Relaxed surfaces of K2Mg3Mo6O16 (P-3m1)

Miller indices refer to the conventional cell with roughly a = 5.8 Å, c = 11.7 Å. A slab's termination, or an adsorbate's site, needn't be the most stable one. Unless it was free, the lattice is the bulk crystal's, which may come from another functional.

A (0001) slab (4 K, 6 Mg, 12 Mo and 32 O atoms), relaxed in r2SCAN:
54
Lattice="5.8021 0 0 -2.901 5.0247 0 0 0 38.6744" pbc="T T F"
K 0 3.35 7.991
O 2.901 0.062 9.716
O 1.504 2.481 9.716
O 4.298 2.481 9.716
O 0 0 9.896
Mo 1.63 0.941 10.883
Mo 4.172 0.941 10.883
Mo 2.901 3.142 10.883
O 0 1.531 12.064
O -1.575 4.259 12.064
O 1.575 4.259 12.064
O 2.901 1.675 12.35
Mg 0 3.35 12.673
Mg 0 0 13.486
Mg 2.901 1.675 14.3
O 0 3.35 14.624
O 1.327 0.766 14.909
O 4.475 0.766 14.909
O 2.901 3.493 14.909
Mo 0 1.881 16.09
Mo -1.272 4.084 16.09
Mo 1.272 4.084 16.09
O 0 0 17.061
O -1.394 2.545 17.269
O 1.394 2.545 17.269
O 0 4.959 17.269
K 2.901 1.675 19.195
K 0 3.35 19.48
O 2.901 0.066 21.405
O 1.508 2.479 21.405
O 4.295 2.479 21.405
O 0 0 21.613
Mo 1.629 0.94 22.584
Mo 4.173 0.94 22.584
Mo 2.901 3.144 22.584
O 0 1.532 23.765
O -1.574 4.259 23.765
O 1.574 4.259 23.765
O 2.901 1.675 24.051
Mg 0 3.35 24.374
Mg 0 0 25.188
Mg 2.901 1.675 26.001
O 0 3.35 26.324
O 1.326 0.766 26.611
O 4.476 0.766 26.611
O 2.901 3.494 26.611
Mo 0 1.883 27.792
Mo -1.271 4.083 27.792
Mo 1.271 4.083 27.792
O 0 0 28.779
O -1.397 2.543 28.958
O 1.397 2.543 28.958
O 0 4.963 28.958
K 2.901 1.675 30.683

A (10-11) slab (6 K, 9 Mg, 18 Mo and 48 O atoms), relaxed in r2SCAN:
81
Lattice="5.8021 0 0 2.901 12.7333 0 0 0 28.7691" pbc="T T F"
O 5.802 5.917 7.622
O 5.802 8.978 7.785
O 2.901 8.558 7.873
Mo 4.579 7.377 8.054
Mo 7.025 7.377 8.054
O 2.901 5.992 8.245
K 5.802 3.554 8.428
O 4.369 12.603 8.498
O 7.235 12.603 8.498
Mg 5.802 10.945 8.65
Mo 2.901 12.079 9.351
Mg 2.901 9.037 9.862
O 4.267 10.476 9.87
O 7.337 10.476 9.87
O 4.212 7.387 9.971
O 7.392 7.387 9.971
K 2.901 1.816 10.174
O 1.498 4.438 10.404
O 4.304 4.438 10.404
Mo 2.901 5.78 10.355
Mg 5.802 7.521 11.025
O 2.901 12.117 11.377
O 5.802 12.25 11.448
Mo 4.535 10.814 11.838
Mo 7.069 10.814 11.838
O 2.901 9.518 11.916
O 5.802 9.192 11.951
Mo 1.629 4.812 12.338
Mo 4.173 4.812 12.338
O 5.802 6.138 12.331
O 2.901 6.453 12.311
O 2.901 3.364 12.59
O 5.802 3.549 12.778
Mg 2.901 8.179 13.276
K 2.901 0.928 13.584
O 4.42 11.286 13.729
O 7.184 11.286 13.729
Mo 5.802 9.945 13.868
O 1.341 5.178 14.386
O 4.461 5.178 14.386
Mg 5.802 6.785 14.385
O 4.461 8.391 14.383
O 7.143 8.391 14.383
Mo 5.802 3.624 14.902
O 1.382 2.283 15.04
O 4.42 2.283 15.04
K 2.901 12.641 15.185
Mg 2.901 5.39 15.494
O 5.802 10.021 15.991
O 2.901 10.205 16.179
O 5.802 7.432 16.438
Mo 4.173 8.758 16.432
Mo 7.431 8.758 16.432
O 2.901 7.116 16.458
O 5.802 4.378 16.819
Mo 1.267 2.755 16.931
Mo 4.535 2.755 16.931
O 2.901 4.052 16.853
O 5.802 1.319 17.321
O 2.901 1.452 17.392
Mg 5.802 6.049 17.744
Mo 2.901 7.79 18.414
O 4.304 9.132 18.365
O 7.3 9.132 18.365
K 2.901 11.754 18.595
O 1.59 6.182 18.798
O 4.212 6.182 18.798
O 1.535 3.093 18.899
O 4.267 3.093 18.899
Mg 2.901 4.533 18.908
Mo 2.901 1.491 19.418
Mg 5.802 2.625 20.12
O 1.433 0.967 20.271
O 4.369 0.967 20.271
K 5.802 10.015 20.341
O 2.901 7.578 20.524
Mo 4.579 6.192 20.715
Mo 7.025 6.192 20.715
O 2.901 5.011 20.896
O 5.802 4.592 20.984
O 5.802 7.652 21.147

A (11-21) slab (8 K, 12 Mg, 24 Mo and 64 O atoms), relaxed in r2SCAN:
108
Lattice="10.0495 0 0 5.0247 12.0543 0 0 0 26.7544" pbc="T T F"
O 4.054 3.627 7.583
K 4.486 6.272 7.751
O 0.632 1.135 7.893
O 5.902 0.889 8.141
O 4.717 8.984 8.235
Mo 4.58 2.2 8.405
O 7.75 3.121 8.471
O 6.868 7.341 8.532
O 9.632 7.73 8.648
Mo 9.322 2.037 8.705
Mo 8.073 8.77 8.719
O 11.57 9.989 8.916
Mg 13.423 10.415 8.866
O 6.93 10.303 9.042
Mg 1.724 0.176 9.238
Mg 10.229 11.376 9.244
O 8.488 0.358 9.393
O 3.54 0.856 9.531
O 12.538 7.402 9.631
Mo 5.756 8.703 9.662
Mo 6.98 1.815 9.808
K 8.141 5.472 9.974
O 9.269 9.77 10.042
O 10.083 3.022 10.069
Mo 10.972 8.477 10.066
O 5.141 2.825 10.191
K 11.874 4.905 10.386
O 4.127 9.787 10.531
O 5.824 0.409 10.829
O 5.039 7.311 10.912
O 0.867 0.346 11.039
O 10.11 6.961 11.049
Mo 9.18 1.494 11.083
Mo 13.154 8.203 11.311
O 7.624 2.65 11.392
Mo 4.132 1.473 11.486
O 2.586 2.648 11.606
O 6.496 9.316 11.614
O 11.667 9.55 11.719
Mg 8.326 9.9 11.723
Mg 5.042 10.697 12.041
Mg 11.778 11.443 12.161
O 8.556 0.017 12.337
O 8.406 11.781 12.298
O 7.502 6.659 12.408
O 12.535 6.653 12.352
Mo 10.968 7.785 12.524
Mo 1.909 1.148 12.658
Mo 5.962 7.771 12.839
O 10.08 2.088 12.863
O 4.229 8.919 12.944
O 4.971 2.289 13.009
O 9.242 8.887 13.105
K 6.806 4.161 13.225
K 3.244 4.403 13.529
O 5.832 11.731 13.649
O 5.078 6.275 13.745
O 10.845 11.699 13.811
Mo 4.087 0.793 13.916
O 10.019 6.476 13.891
Mo 8.141 7.416 14.096
Mo 9.131 0.778 14.23
O 2.547 1.904 14.347
O 7.564 1.911 14.402
O 11.543 8.546 14.417
O 6.668 8.837 14.456
Mg 13.345 9.175 14.593
Mg 10.032 9.921 14.713
Mg 6.748 10.718 15.031
O 13.457 11.068 15.035
O 7.463 5.915 15.148
O 8.578 11.302 15.14
Mo 5.918 7.09 15.268
Mo 6.945 0.36 15.444
O 12.475 5.913 15.362
O 9.989 1.603 15.705
Mo 10.919 7.07 15.672
O 9.182 8.217 15.715
O 5.01 1.253 15.842
O 4.226 8.154 15.925
O 10.947 10.831 16.223
K 8.225 3.658 16.369
O 4.908 5.739 16.563
Mo 9.127 0.086 16.689
O 10.016 5.541 16.685
O 5.806 10.847 16.713
K 1.908 3.091 16.78
Mo 3.069 6.748 16.946
O 7.561 1.161 17.124
Mo 9.319 11.914 17.093
O 6.51 7.707 17.223
O 11.611 8.205 17.362
Mg 8.325 8.388 17.516
Mg 4.845 9.242 17.51
O 8.145 10.315 17.712
O 13.554 10.629 17.838
Mg 11.701 10.203 17.888
Mo 10.777 6.526 18.049
Mo 7.001 11.847 18.035
O 0.418 0.833 18.107
O 3.182 1.222 18.222
O 2.299 5.442 18.283
Mo 5.47 6.363 18.349
O 10.357 11.633 18.519
O 4.147 7.674 18.614
O 9.418 7.429 18.861
K 5.564 2.292 19.004
O 5.996 4.936 19.172

A (10-10) slab (6 K, 9 Mg, 18 Mo and 48 O atoms), relaxed in r2SCAN with the first 36 atoms held:
81
Lattice="5.8021 0 0 0 11.7 0 0 0 30.6342" pbc="T T F"
O 1.574 1.422 12.039
O 4.228 1.422 12.039
O 0 7.918 12.739
Mg 2.901 0 12.805
O 2.901 3.574 12.805
O 2.901 8.126 12.805
O 0 3.782 12.871
O 1.574 10.278 13.571
O 4.228 10.278 13.571
Mo 1.272 2.603 13.745
Mo 4.53 2.603 13.745
O 2.901 1.422 14.337
O 0 1.137 14.48
K 0 5.993 14.48
Mg 0 10.887 14.48
Mo 2.901 9.097 14.686
O 1.393 3.782 15.284
O 4.409 3.782 15.284
O 1.508 7.918 15.35
O 4.295 7.918 15.35
Mo 0 2.603 15.948
Mg 2.901 0.813 16.155
K 2.901 5.707 16.155
O 2.901 10.563 16.155
O 0 10.278 16.297
Mo 1.629 9.097 16.889
Mo 4.173 9.097 16.889
O 1.327 1.422 17.063
O 4.475 1.422 17.063
Mg 0 0 17.829
O 0 3.574 17.829
O 2.901 7.918 17.764
O 0 8.126 17.829
O 2.901 3.782 17.895
O 1.327 10.278 18.596
O 4.475 10.278 18.596
O 0 2.029 7.368
O 2.901 3.051 7.562
Mg 0 11.684 8.004
O 1.261 10.3 8.571
O 4.541 10.3 8.571
Mo 1.496 2.494 8.803
Mo 4.306 2.494 8.803
K 2.901 6.097 9.125
O 2.901 1.095 9.366
Mg 2.901 10.79 9.378
O 0 1.255 9.542
Mo 0 9.256 9.696
O 1.544 3.886 10.059
O 4.258 3.886 10.059
O 1.383 7.958 10.258
O 4.419 7.958 10.258
Mo 2.901 2.588 10.903
K 0 5.7 11.181
O 0 10.55 11.2
Mg 0 0.742 11.324
O 2.901 10.266 11.261
Mo 1.288 9.077 11.867
Mo 4.514 9.077 11.867
Mo 1.622 2.627 18.797
Mo 4.18 2.627 18.797
O 0 1.402 19.396
K 2.901 5.898 19.491
Mg 2.901 10.872 19.543
O 2.901 1.114 19.555
Mo 0 9.076 19.686
O 1.524 3.724 20.324
O 4.278 3.724 20.324
O 1.311 7.691 20.398
O 4.491 7.691 20.398
Mo 2.901 2.333 21.119
Mg 0 0.809 21.301
O 0 10.496 21.256
O 2.901 10.204 21.376
K 0 5.397 21.709
Mo 1.371 8.955 21.739
Mo 4.431 8.955 21.739
O 1.536 1.656 22.067
O 4.266 1.656 22.067
O 2.901 7.999 22.516
O 0 8.368 22.971

A (10-12) slab (6 K, 9 Mg, 18 Mo and 48 O atoms), relaxed in r2SCAN:
81
Lattice="5.8021 0 0 0 15.4234 0 0 0 26.7842" pbc="T T F"
O 2.901 15.364 7.766
O 0 0.19 7.917
O 2.901 2.759 7.981
K 2.901 5.687 8.084
Mo 1.557 1.38 8.35
Mo 4.245 1.38 8.35
O 0 2.623 8.293
O 1.523 7.753 9.015
O 4.279 7.753 9.015
O 1.647 10.607 9.274
O 4.155 10.607 9.274
Mo 2.901 9.118 9.432
Mg 2.901 12.112 9.571
Mg 0 14.762 9.712
Mo 2.901 15.285 9.837
O 1.581 13.707 9.907
O 4.221 13.707 9.907
O 1.463 1.277 10.215
O 4.339 1.277 10.215
Mg 0 10.452 10.175
O 2.901 6.077 10.773
K 2.901 3.572 10.904
Mo 1.616 7.54 10.921
Mo 4.186 7.54 10.921
O 0 6.171 11.021
O 0 8.821 11.296
O 2.901 9.098 11.433
O 0 11.846 11.634
O 2.901 12.185 11.677
O 2.901 14.779 11.928
O 0 14.902 11.872
Mo 1.304 13.418 12.019
Mo 4.498 13.418 12.019
K 0 2.159 12.163
Mg 2.901 10.551 12.692
O 1.385 4.315 12.858
O 4.417 4.315 12.858
O 1.327 7.282 13.014
O 4.475 7.282 13.014
Mo 0 5.718 13.089
Mg 0 8.875 13.392
Mo 0 12.033 13.695
O 1.327 10.469 13.77
O 4.475 10.469 13.77
O 1.385 13.436 13.926
O 4.417 13.436 13.926
Mg 2.901 7.2 14.092
K 0 0.169 14.622
Mo 1.304 4.333 14.766
Mo 4.498 4.333 14.766
O 0 2.849 14.912
O 2.901 2.972 14.856
O 2.901 5.565 15.107
O 0 5.905 15.15
O 2.901 8.652 15.351
O 0 8.93 15.489
O 0 11.58 15.763
Mo 1.616 10.211 15.863
Mo 4.186 10.211 15.863
K 2.901 14.179 15.88
O 2.901 11.674 16.011
O 1.463 1.051 16.569
O 4.339 1.051 16.569
Mg 0 7.299 16.609
Mo 2.901 2.465 16.947
O 1.581 4.044 16.877
O 4.221 4.044 16.877
Mg 0 2.988 17.073
Mg 2.901 5.639 17.213
Mo 2.901 8.632 17.352
O 1.647 7.144 17.511
O 4.155 7.144 17.511
O 1.523 9.998 17.77
O 4.279 9.998 17.77
Mo 1.557 0.948 18.434
Mo 4.245 0.948 18.434
O 0 15.128 18.492
K 2.901 12.064 18.701
O 2.901 14.992 18.803
O 0 2.137 18.867
O 2.901 2.387 19.018

A (11-22) slab (10 K, 15 Mg, 30 Mo and 80 O atoms), relaxed in r2SCAN:
135
Lattice="10.0495 0 0 0 13.0596 0 0 0 29.1315" pbc="T T F"
O 6.692 6.88 7.883
O 9.631 7.19 8.152
O 6.564 9.618 8.534
O 5.43 12.505 8.481
Mo 8.032 8.285 8.61
O 0.028 2.368 8.727
K 8.265 4.923 8.687
O 1.479 9.358 8.833
O 0.657 12.584 8.819
K 1.95 4.156 8.895
O 2.498 6.703 8.948
Mg 3.273 9.786 9.049
O 7.807 1.021 9.104
Mo 9.509 0.863 9.355
Mo 6.064 7.75 9.46
Mg 0.131 10.642 9.453
Mg 6.708 11.331 9.518
Mo 4.249 0.244 9.566
O 2.694 1.395 9.623
Mo 0.887 7.542 9.639
O 3.333 11.552 9.919
O 9.328 8.875 10.012
O 8.557 11.727 10.113
O 4.276 8.658 10.188
O 0.126 5.817 10.256
O 5.101 6.082 10.366
Mo 1.949 12.89 10.664
Mo 3.161 6.947 10.791
O 10.021 0.832 11.145
O 5.077 0.868 11.09
O 0.849 11.318 11.252
O 2.523 5.233 11.386
O 5.805 11.144 11.383
O 7.548 5.221 11.549
O 6.502 7.99 11.514
O 1.7 8.227 11.472
K 7.022 2.628 11.603
Mg 8.343 8.494 11.621
Mo 4.117 12.24 11.776
Mo 0.98 6.335 11.89
K 3.352 2.902 11.963
Mg 4.989 9.234 12.012
Mo 9.018 12.084 12.016
Mo 5.992 6.173 12.239
O 2.603 0.364 12.339
O 7.542 0.16 12.446
Mg 1.652 9.943 12.353
O 4.243 7.338 12.537
O 8.345 10.221 12.529
O 3.464 10.549 12.629
O 9.298 7.242 12.727
O 5.13 4.504 12.809
O 0.032 4.713 12.941
Mo 6.877 11.53 13.172
Mo 8.206 5.58 13.356
O 5.015 12.428 13.611
O 9.972 12.559 13.675
O 5.754 9.914 13.814
O 1.548 6.63 13.928
O 7.542 3.873 14.03
O 0.753 9.79 14.036
O 6.721 6.856 14.065
O 2.497 3.834 14.185
Mg 3.357 7.184 14.223
Mo 9.084 10.964 14.323
K 1.667 1.25 14.537
Mo 6 4.971 14.459
K 8.382 1.498 14.594
Mg 0 7.904 14.566
Mo 4.049 10.837 14.672
Mo 0.966 4.844 14.808
Mg 6.692 8.624 14.909
O 7.552 11.975 14.946
O 9.297 6.019 15.095
O 3.328 8.952 15.066
O 2.507 11.935 15.101
O 8.501 9.178 15.203
O 4.295 5.895 15.317
O 0.077 3.249 15.457
O 5.034 3.381 15.521
Mo 1.843 10.228 15.775
Mo 3.172 4.278 15.96
O 10.018 11.095 16.191
O 4.92 11.304 16.323
O 0.751 8.566 16.404
O 6.585 5.26 16.502
O 1.704 5.588 16.602
O 5.807 8.47 16.594
O 2.508 2.589 16.686
O 7.446 2.385 16.792
Mg 8.397 5.866 16.779
Mo 4.057 9.636 16.892
Mo 1.031 3.724 17.116
Mg 5.061 6.574 17.12
Mo 9.07 9.473 17.242
K 6.698 12.906 17.168
Mo 5.933 3.568 17.355
K 3.028 0.121 17.529
Mg 1.706 7.314 17.511
O 3.547 7.819 17.617
O 2.501 10.587 17.582
O 4.245 4.664 17.748
O 8.349 7.581 17.659
O 7.527 10.575 17.745
O 9.2 4.491 17.879
O 0.028 1.917 17.986
O 4.973 1.88 18.041
Mo 6.888 8.861 18.341
Mo 8.1 2.918 18.468
O 4.949 9.727 18.766
O 5.773 7.15 18.943
O 9.923 9.991 18.876
O 1.493 4.081 19.019
O 0.721 6.933 19.12
O 6.717 4.256 19.213
O 7.355 1.354 19.509
Mo 9.163 8.266 19.493
Mo 5.801 2.504 19.565
Mg 3.341 4.477 19.614
Mg 9.919 5.167 19.679
Mo 3.985 8.059 19.672
Mo 0.54 1.886 19.776
O 2.242 1.728 20.028
Mg 6.777 6.022 20.082
O 7.551 9.105 20.183
K 8.099 11.652 20.237
O 9.392 3.224 20.313
O 8.57 6.451 20.298
O 10.021 0.381 20.404
K 1.785 10.885 20.445
Mo 2.017 7.523 20.521
O 3.485 6.191 20.597
O 4.62 3.303 20.651
O 0.418 8.618 20.98
O 3.357 8.928 21.248

A (11-23) slab (10 K, 15 Mg, 30 Mo and 80 O atoms), relaxed in r2SCAN:
135
Lattice="10.0495 0 0 5.0247 14.582 0 0 0 29.1366" pbc="T T F"
O 5.702 6.421 7.617
O 9.524 6.539 8.007
K 8.27 4.197 8.349
O 2.441 5.753 8.811
Mo 8.143 7.49 8.774
O 11.496 8.456 9.238
O 6.609 8.683 9.158
Mo 5.941 6.704 9.294
Mg 3.26 8.823 9.48
O 5.449 11.551 9.469
Mo 10.996 6.553 9.69
O 10.731 11.54 9.868
O 10.056 4.848 10.013
O 5.085 4.962 10.065
Mg 10.139 9.581 10.125
O 10.118 14.286 10.122
O 9.289 7.752 10.35
Mg 6.704 10.237 10.342
O 4.251 7.477 10.36
Mo 3.134 5.725 10.638
Mo 9.465 12.753 10.636
O 7.768 13.16 10.599
K 3.284 1.631 10.736
O 13.385 10.339 10.709
Mo 4.254 12.125 10.686
K 6.952 1.314 10.813
O 12.788 13.28 10.948
O 2.475 3.939 10.999
O 8.544 10.611 10.95
O 7.54 3.868 11.078
O 6.518 6.607 11.517
O 11.75 6.862 11.586
Mo 11.011 4.921 11.652
Mo 11.986 11.538 11.656
Mg 8.322 7.062 11.839
Mo 5.991 4.718 11.92
O 10.859 9.891 12.026
O 5.816 9.691 12.098
O 5.119 2.944 12.167
O 10.074 3.122 12.33
Mg 5.017 7.71 12.269
O 5.077 12.446 12.302
O 4.237 5.773 12.435
O 10.065 12.455 12.373
O 9.292 5.642 12.674
Mo 4.093 10.68 12.671
Mg 11.706 8.354 12.816
Mo 8.192 3.901 12.921
Mo 9.027 10.524 12.927
O 8.349 8.599 13.045
K 6.985 14.036 13.104
O 3.477 8.854 13.183
O 7.529 2.1 13.28
O 2.528 2.042 13.366
O 12.662 11.747 13.429
K 13.44 14.273 13.437
O 7.527 11.542 13.57
O 11.594 4.817 13.688
Mo 5.975 3.1 13.877
O 6.708 5.024 13.854
Mo 6.868 9.743 13.928
Mg 3.365 5.294 14.064
Mo 11.023 2.881 14.184
O 5.756 8.02 14.223
O 10.797 7.889 14.429
O 10.176 1.168 14.471
O 5.006 10.526 14.519
O 5.044 1.323 14.618
Mg 10.049 5.925 14.568
O 9.302 3.96 14.708
O 9.923 10.681 14.665
O 4.294 3.829 14.913
Mo 9.076 8.968 14.952
Mg 6.684 6.555 15.073
Mo 3.182 2.107 15.209
O 3.341 6.825 15.282
Mo 4.075 8.749 15.259
O 8.505 7.032 15.448
O 2.522 0.307 15.566
O 7.437 0.102 15.708
K 11.683 12.159 15.699
O 7.521 9.807 15.771
O 12.57 9.749 15.856
O 6.573 2.996 15.954
K 8.089 12.395 16.032
O 1.7 3.25 16.091
Mo 1.022 1.325 16.21
Mo 11.907 7.948 16.216
Mg 8.393 3.496 16.321
Mo 5.957 1.169 16.466
O 10.807 6.208 16.463
O 5.813 6.077 16.702
O 10.025 8.728 16.806
O 5.01 13.977 16.763
O 9.997 13.985 16.835
Mg 5.033 4.14 16.868
O 4.233 2.159 17.039
O 4.931 8.905 16.969
O 9.24 1.958 17.111
Mo 4.058 7.131 17.216
Mg 1.728 4.787 17.298
Mo 8.113 0.311 17.48
Mo 9.088 6.928 17.485
O 8.349 4.987 17.551
O 3.531 5.243 17.62
O 7.575 7.91 18.138
O 12.559 7.982 18.059
O 1.506 1.238 18.186
O 12.336 13.151 18.188
K 13.147 10.536 18.323
O 6.714 1.51 18.427
K 6.766 10.218 18.4
Mo 6.916 6.125 18.498
O 7.307 13.271 18.537
Mo 5.609 13.679 18.5
Mo 10.82 14.307 18.45
Mg 3.345 1.612 18.795
O 10.81 4.098 18.787
O 5.799 4.372 18.776
Mg 9.96 2.269 19.012
O 4.957 12.146 19.014
O 4.964 6.887 19.072
O 10.043 7.001 19.124
O 9.367 0.309 19.269
Mo 9.103 5.297 19.446
O 4.601 0.299 19.668
Mg 6.79 3.026 19.656
Mo 4.109 5.146 19.842
O 8.603 3.393 19.899
O 3.441 3.166 19.978
O 7.608 6.096 20.326
Mo 1.907 4.36 20.363
K 11.829 7.653 20.787
O 10.575 5.31 21.13
O 4.347 5.429 21.519

A (11-23) slab (10 K, 15 Mg, 30 Mo and 80 O atoms), relaxed in r2SCAN:
135
Lattice="10.0495 0 0 5.0247 14.582 0 0 0 29.1366" pbc="T T F"
O 5.845 6.277 7.651
O 9.488 6.574 7.974
K 8.228 4.22 8.33
O 2.444 5.748 8.809
Mo 8.162 7.506 8.819
O 6.588 8.673 9.12
O 11.497 8.455 9.24
Mo 5.956 6.689 9.319
Mg 3.261 8.833 9.485
O 5.442 11.541 9.464
Mo 11.01 6.556 9.693
O 10.742 11.542 9.873
O 10.048 4.866 10.006
O 5.08 4.951 10.075
Mg 10.145 9.596 10.129
O 10.113 14.29 10.101
O 4.26 7.471 10.337
Mg 6.698 10.23 10.329
O 9.3 7.759 10.378
Mo 3.137 5.716 10.64
Mo 9.457 12.761 10.629
O 7.759 13.173 10.617
K 3.28 1.618 10.742
O 13.382 10.34 10.711
Mo 4.252 12.126 10.686
K 6.948 1.304 10.817
O 8.537 10.606 10.944
O 2.469 3.934 10.994
O 12.793 13.29 10.951
O 7.537 3.865 11.081
O 6.516 6.607 11.505
O 11.756 6.86 11.584
Mo 11.008 4.918 11.65
Mo 11.982 11.545 11.651
Mo 5.989 4.708 11.926
Mg 8.318 7.058 11.857
O 10.856 9.891 12.028
O 5.818 9.68 12.092
O 5.117 2.945 12.174
O 10.073 3.123 12.327
Mg 5.014 7.715 12.268
O 5.078 12.444 12.301
O 4.235 5.777 12.43
O 10.063 12.448 12.368
O 9.294 5.639 12.674
Mo 4.091 10.683 12.668
Mg 11.703 8.356 12.817
Mo 8.193 3.898 12.924
Mo 9.028 10.524 12.921
O 8.35 8.598 13.047
K 6.983 14.033 13.109
O 3.476 8.846 13.182
O 7.53 2.099 13.284
O 2.531 2.042 13.368
O 12.661 11.747 13.428
K 13.443 14.268 13.442
O 7.525 11.541 13.567
O 11.594 4.818 13.681
Mo 5.977 3.101 13.887
O 6.711 5.027 13.854
Mo 6.867 9.743 13.923
Mg 3.365 5.295 14.06
Mo 11.025 2.877 14.185
O 5.757 8.014 14.222
O 10.796 7.887 14.429
O 10.179 1.167 14.471
O 5.005 10.521 14.516
O 5.044 1.328 14.62
Mg 10.049 5.925 14.568
O 9.303 3.963 14.707
O 9.92 10.682 14.665
O 4.293 3.835 14.915
Mo 9.074 8.972 14.951
Mg 6.685 6.555 15.077
Mo 3.182 2.106 15.214
Mo 4.073 8.748 15.249
O 3.338 6.823 15.282
O 8.505 7.031 15.456
O 2.524 0.308 15.569
O 7.438 0.103 15.708
K 11.68 12.164 15.695
O 7.519 9.807 15.768
O 12.569 9.75 15.852
O 6.573 3.004 15.955
K 8.091 12.398 16.028
O 1.7 3.252 16.089
Mo 1.021 1.325 16.215
Mo 11.906 7.951 16.213
Mg 8.396 3.493 16.32
Mo 5.958 1.166 16.469
O 10.805 6.21 16.463
O 5.814 6.072 16.707
O 10.026 8.727 16.81
O 5.012 13.983 16.769
O 9.996 13.987 16.836
Mg 5.035 4.135 16.868
O 4.231 2.169 17.045
O 4.933 8.905 16.962
O 9.243 1.958 17.108
Mo 4.06 7.141 17.21
Mg 1.732 4.791 17.279
Mo 8.117 0.305 17.485
Mo 9.091 6.931 17.486
O 8.343 4.99 17.552
O 3.533 5.243 17.632
O 7.581 7.915 18.143
O 12.562 7.984 18.056
O 1.512 1.243 18.192
O 12.331 13.142 18.186
K 13.151 10.545 18.32
O 6.717 1.51 18.426
K 6.77 10.232 18.394
Mo 6.913 6.133 18.497
O 7.315 13.258 18.52
Mo 5.617 13.671 18.508
Mo 10.823 14.305 18.451
Mg 3.352 1.619 18.807
O 10.799 4.09 18.758
O 5.789 4.379 18.8
Mg 9.954 2.253 19.008
O 4.961 12.141 19.035
O 4.969 6.899 19.062
O 10.051 6.984 19.13
O 9.357 0.307 19.264
Mo 9.089 5.293 19.443
O 4.608 0.308 19.673
Mg 6.788 3.017 19.652
Mo 4.094 5.161 19.818
O 8.602 3.394 19.896
O 3.461 3.176 20.017
Mo 1.887 4.343 20.317
O 7.605 6.101 20.327
K 11.871 7.629 20.806
O 10.611 5.275 21.163
O 4.205 5.572 21.486

A (20-21) slab (10 K, 15 Mg, 30 Mo and 80 O atoms), relaxed in r2SCAN with the first 47 atoms held:
135
Lattice="5.8021 0 0 2.901 23.9333 0 0 0 27.853" pbc="T T F"
O 1.574 11.936 11.803
O 4.228 11.936 11.803
K 5.802 16.316 11.814
Mg 2.901 10.384 12.253
K 5.802 4.453 12.693
O 1.574 8.833 12.704
O 4.228 8.833 12.704
O 5.802 21.064 12.834
O 2.901 20.755 12.913
O 1.393 2.122 13.015
O 4.409 2.122 13.015
O 2.901 13.878 13.004
O 5.802 14.068 13.112
Mo 4.53 19.476 13.244
Mo 7.074 19.476 13.244
Mg 5.802 22.97 13.243
Mo 5.802 0.83 13.417
Mo 2.901 7.444 13.546
Mg 5.802 9.238 13.72
Mo 4.53 12.732 13.719
Mo 7.074 12.732 13.719
O 1.508 6.152 13.948
O 4.295 6.152 13.948
O 5.802 18.14 13.851
O 2.901 18.329 13.959
O 5.802 11.144 14.13
O 2.901 11.453 14.05
K 2.901 3.822 14.27
O 4.228 23.375 14.259
O 7.376 23.375 14.259
Mg 2.901 21.823 14.71
K 5.802 15.892 15.149
O 4.228 20.272 15.16
O 7.376 20.272 15.16
O 2.901 8.569 15.29
O 5.802 8.26 15.369
O 5.802 1.384 15.46
O 4.409 13.561 15.472
O 7.196 13.561 15.472
O 2.901 1.574 15.568
Mo 1.629 6.982 15.7
Mo 4.173 6.982 15.7
Mg 2.901 10.476 15.699
Mo 5.802 12.269 15.874
Mo 2.901 18.883 16.002
Mo 1.629 0.238 16.176
Mo 4.173 0.238 16.176
O 4.424 1.905 7.484
K 2.532 6.383 7.566
O 1.54 8.877 7.85
O 2.878 22.372 7.784
O 2.882 14.57 7.854
O 4.572 10.052 8.003
O 5.776 22.015 7.984
Mg 5.679 0.4 8.164
O 2.294 3.705 8.188
O 5.771 14.851 8.366
O 2.871 19.398 8.467
Mo 4.103 20.904 8.481
Mo 7.449 20.909 8.488
Mo 3.005 2.144 8.573
Mo 5.653 8.761 8.618
O 4.635 7.196 8.725
Mg 2.791 10.192 8.738
Mo 4.249 13.761 8.962
Mo 7.309 13.805 8.975
O 5.776 19.643 8.999
K 5.515 4.559 9.053
O 5.801 12.492 9.097
O 1.569 0.725 9.232
O 2.823 12.178 9.17
O 4.269 0.468 9.492
K 2.931 17.15 9.623
Mg 5.739 23.073 9.726
O 7.085 21.435 10.318
O 4.474 21.451 10.309
O 2.891 9.249 10.433
O 5.81 9.611 10.445
O 4.224 14.76 10.515
O 7.384 14.804 10.524
O 2.936 2.449 10.579
O 5.8 2.659 10.662
Mo 4.556 7.973 10.768
Mg 5.788 11.509 10.775
Mo 1.231 7.969 10.93
Mo 2.886 13.301 10.971
O 5.905 6.465 11.055
Mo 5.794 19.957 11.09
Mo 1.281 1.316 11.266
Mo 4.553 1.288 11.259
Mg 2.88 21.786 11.314
O 4.385 18.686 11.448
O 7.205 18.686 11.442
O 2.883 6.842 11.505
O 2.858 0.03 11.603
O 2.931 23.658 11.675
O 2.901 5.627 16.309
Mg 5.824 20.506 16.287
O 5.824 5.841 16.399
O 4.077 17.39 16.446
O 2.912 22.897 16.544
O 7.042 18.222 16.609
O 5.81 22.535 16.564
O 4.504 10.787 16.67
O 7.097 10.814 16.66
Mg 5.764 9.164 17.241
K 2.848 15.041 17.368
O 1.377 7.811 17.476
K 3.039 3.45 17.637
O 4.474 7.59 17.732
O 2.759 19.959 17.795
O 4.268 1.05 17.949
O 1.545 1.039 17.972
O 5.796 12.603 17.968
Mo 4.089 18.364 18.081
O 5.472 19.784 18.118
Mg 2.976 21.917 18.265
Mo 5.813 23.586 18.267
Mo 5.916 6.197 18.416
Mo 1.664 11.333 18.494
Mo 4.124 11.335 18.504
O 2.893 12.841 18.51
Mo 7.276 18.452 18.626
O 5.837 17.301 18.673
O 5.186 4.655 18.838
Mg 2.78 7.911 18.811
O 5.799 10.221 18.988
O 7.166 22.465 19.137
O 2.897 9.866 19.188
O 2.915 17.272 19.194
O 4.587 22.368 19.224
K 5.798 2.204 19.616
O 1.474 6.493 19.555
Mg 5.975 21.02 19.594
O 7.154 19.511 20.068
